Relaxed crystal structures

Hf2ZrGeO8 (I-42m), relaxed in r2SCAN+rVV10:
{"group": "I-42m", "cell": {"a": 4.983, "c": 10.434}, "sites": [["Hf", "4d", 0, 0.5, 0.25], ["Zr", "2a", 0, 0, 0], ["Ge", "2b", 0, 0, 0.5], ["O", "8i", 0.1978, 0.1978, 0.1599], ["O", "8i", 0.2136, 0.2136, 0.4103]]}

Hf15SiO32 (P1), relaxed in r2SCAN+rVV10:
{"group": "P1", "cell": {"a": 7.346, "b": 7.381, "c": 10.151, "alpha": 84.24, "beta": 82.9, "gamma": 87.71}, "sites": [["Hf", "1a", 0, 0, 0], ["Hf", "1a", 0, 0.0128, 0.502], ["Hf", "1a", 0.1656, 0.2596, 0.2253], ["Hf", "1a", 0.2062, 0.7193, 0.2236], ["Hf", "1a", 0.2144, 0.716, 0.7201], ["Hf", "1a", 0.4477, 0.0603, 0.5087], ["Hf", "1a", 0.4576, 0.0509, 0.9975], ["Hf", "1a", 0.4916, 0.5166, 0.4991], ["Hf", "1a", 0.5006, 0.5095, 0.0015], ["Hf", "1a", 0.6683, 0.7607, 0.7275], ["Hf", "1a", 0.6694, 0.7608, 0.2269], ["Hf", "1a", 0.7052, 0.2181, 0.2284], ["Hf", "1a", 0.7258, 0.226, 0.7303], ["Hf", "1a", 0.9625, 0.5501, 0.5025], ["Hf", "1a", 0.9634, 0.538, 0.9938], ["Si", "1a", 0.1596, 0.2395, 0.7436], ["O", "1a", 0.0071, 0.2841, 0.6065], ["O", "1a", 0.0504, 0.8056, 0.3866], ["O", "1a", 0.0627, 0.7838, 0.8914], ["O", "1a", 0.1044, 0.4751, 0.329], ["O", "1a", 0.1157, 0.4466, 0.8121], ["O", "1a", 0.1961, 0.9901, 0.6423], ["O", "1a", 0.1993, 0.9934, 0.1311], ["O", "1a", 0.223, 0.5153, 0.0834], ["O", "1a", 0.2236, 0.5741, 0.5598], ["O", "1a", 0.2439, 0.11, 0.3922], ["O", "1a", 0.2466, 0.1163, 0.8815], ["O", "1a", 0.3791, 0.2689, 0.6458], ["O", "1a", 0.4232, 0.6536, 0.3243], ["O", "1a", 0.4232, 0.6521, 0.8315], ["O", "1a", 0.4424, 0.2489, 0.1389], ["O", "1a", 0.4705, 0.7756, 0.0832], ["O", "1a", 0.4806, 0.784, 0.5894], ["O", "1a", 0.5545, 0.2979, 0.3994], ["O", "1a", 0.5687, 0.2936, 0.8963], ["O", "1a", 0.6006, 0.9753, 0.334], ["O", "1a", 0.617, 0.9747, 0.8323], ["O", "1a", 0.699, 0.4842, 0.6341], ["O", "1a", 0.7025, 0.4913, 0.1357], ["O", "1a", 0.721, 0.0491, 0.5865], ["O", "1a", 0.7249, 0.0187, 0.0864], ["O", "1a", 0.745, 0.6151, 0.3935], ["O", "1a", 0.7507, 0.6033, 0.8888], ["O", "1a", 0.9179, 0.1669, 0.3367], ["O", "1a", 0.9342, 0.7586, 0.6359], ["O", "1a", 0.9432, 0.1498, 0.8266], ["O", "1a", 0.9442, 0.7446, 0.1329], ["O", "1a", 0.97, 0.2678, 0.0857]]}

Hf15SiO32 (P-4m2), relaxed in r2SCAN+rVV10:
{"group": "P-4m2", "cell": {"a": 7.12, "c": 10.281}, "sites": [["Si", "1a", 0, 0, 0], ["Hf", "1b", 0.5, 0.5, 0], ["Hf", "1c", 0.5, 0.5, 0.5], ["Hf", "1d", 0, 0, 0.5], ["Hf", "2g", 0, 0.5, -0.0088], ["Hf", "2g", 0, 0.5, 0.4969], ["Hf", "8l", 0.2521, 0.2494, 0.2491], ["O", "4j", 0.1995, 0, 0.9126], ["O", "4j", 0.2986, 0, 0.1594], ["O", "4j", 0.2487, 0, 0.4026], ["O", "4j", 0.2507, 0, 0.6549], ["O", "4k", 0.2714, 0.5, 0.8929], ["O", "4k", 0.2094, 0.5, 0.1444], ["O", "4k", 0.2518, 0.5, 0.3951], ["O", "4k", 0.2496, 0.5, 0.6452]]}
